Relaxed point defects in GaSeI (Pca21)

Each is one defect in a periodic cell, named by the atoms that it adds and removes. Nearby atoms may have rearranged, and its site needn't be the most stable one. Unless it was free, the lattice is the bulk crystal's, which may come from another functional.

As in place of one Se atom (AsGa16I16Se15, charge +1), loosely relaxed in r2SCAN+rVV10:
48
Lattice="0 0 12.7592 -6.6963 -8.9708 6.3796 6.6963 -8.9708 6.3796" pbc="T T T"
Ga -0.723 -1.166 3.269
Se -3.824 -7.821 5.645
Se 2.892 -7.835 5.629
I -0.34 -5.701 5.619
Se -0.471 -1.347 5.7
Ga 0.564 -7.897 6.385
I 0.37 -12.203 8.71
I 3.496 -5.745 8.666
Se -2.883 -10.101 8.82
Se 3.687 -10.049 8.815
Se 0.383 -7.902 8.843
I -3.072 -5.791 8.781
I 0.32 -3.084 8.896
Ga -0.549 -10.028 9.538
Ga -3.785 -8.022 9.639
Ga 2.71 -7.957 9.566
Ga -0.629 -0.871 9.555
I -0.328 -14.549 11.937
I -0.353 -5.809 11.918
I 2.995 -12.164 11.969
I -3.717 -12.124 11.963
Se -0.355 -10.083 12.009
Se 2.943 -7.88 12.016
Se -0.425 -0.856 12.033
Se -3.654 -7.922 12.086
Ga -5.959 -8.326 12.676
Ga 0.596 -7.965 12.749
Ga 0.525 -16.694 12.795
Ga -2.656 -10.027 12.806
Ga 3.89 -9.98 12.789
I 0.276 -3.229 15.046
I 3.711 -5.761 15.086
I 0.338 -12.068 15.168
Se -2.928 -10.004 15.247
Se 3.735 -10.005 15.232
Se 0.401 -7.818 15.2
I -3.039 -5.712 15.166
As 0.548 -17.116 15.338
Ga -3.963 -7.899 15.924
Ga 2.729 -7.907 15.933
Ga -0.597 -9.889 15.977
I -0.226 -15.47 17.25
I -3.656 -12.137 18.339
I 3.138 -12.131 18.297
Se -0.444 -9.979 18.417
Ga -2.79 -9.923 19.116
Ga 3.927 -9.906 19.123
Se 0.401 -16.764 21.419

As in place of one Se atom (AsGa16I16Se15, atomic moments summing to 0.6 μB), relaxed in r2SCAN+rVV10:
48
Lattice="0 0 12.7592 -6.6963 -8.9708 6.3796 6.6963 -8.9708 6.3796" pbc="T T T"
I 0.296 -3.156 2.333
Ga -0.656 -0.998 3.203
Se -3.799 -7.851 5.63
Se 2.926 -7.875 5.613
I -0.306 -5.732 5.558
Se -0.44 -1.227 5.656
Ga 0.591 -7.927 6.349
I 0.29 -12.142 8.699
I 3.706 -5.843 8.688
Se 3.704 -10.107 8.812
Se -2.949 -10.018 8.818
Se 0.418 -7.873 8.809
I -2.969 -5.754 8.794
I 0.341 -3.163 8.826
Ga -0.619 -9.953 9.528
Ga 2.745 -8.01 9.533
Ga -3.955 -7.922 9.591
Ga -0.603 -0.967 9.575
I -0.307 -14.647 11.818
I 2.984 -12.172 11.947
I -3.682 -12.173 11.954
Se -0.4 -10.071 11.987
Se 2.932 -7.916 11.988
I -0.305 -5.798 11.953
Se -0.419 -0.969 12.024
Se -3.733 -7.922 12.06
Ga 3.931 -10.001 12.749
Ga -6.051 -8.153 12.743
Ga 0.603 -7.99 12.737
Ga 0.543 -16.786 12.79
Ga -2.721 -10.007 12.751
I 0.31 -12.149 15.149
I 3.687 -5.801 15.066
I -3.041 -5.747 15.146
Se 3.766 -10.053 15.204
Se -2.925 -10.031 15.209
Se 0.422 -7.887 15.19
As 0.428 -16.89 15.255
Ga -0.599 -9.956 15.949
Ga 2.756 -7.967 15.918
Ga -3.946 -7.94 15.934
I -0.302 -15.037 17.99
I -3.637 -12.152 18.335
I 3.061 -12.148 18.299
Se -0.439 -10.006 18.398
Ga 3.943 -9.956 19.127
Ga -2.786 -9.931 19.125
Se 0.414 -16.838 21.536
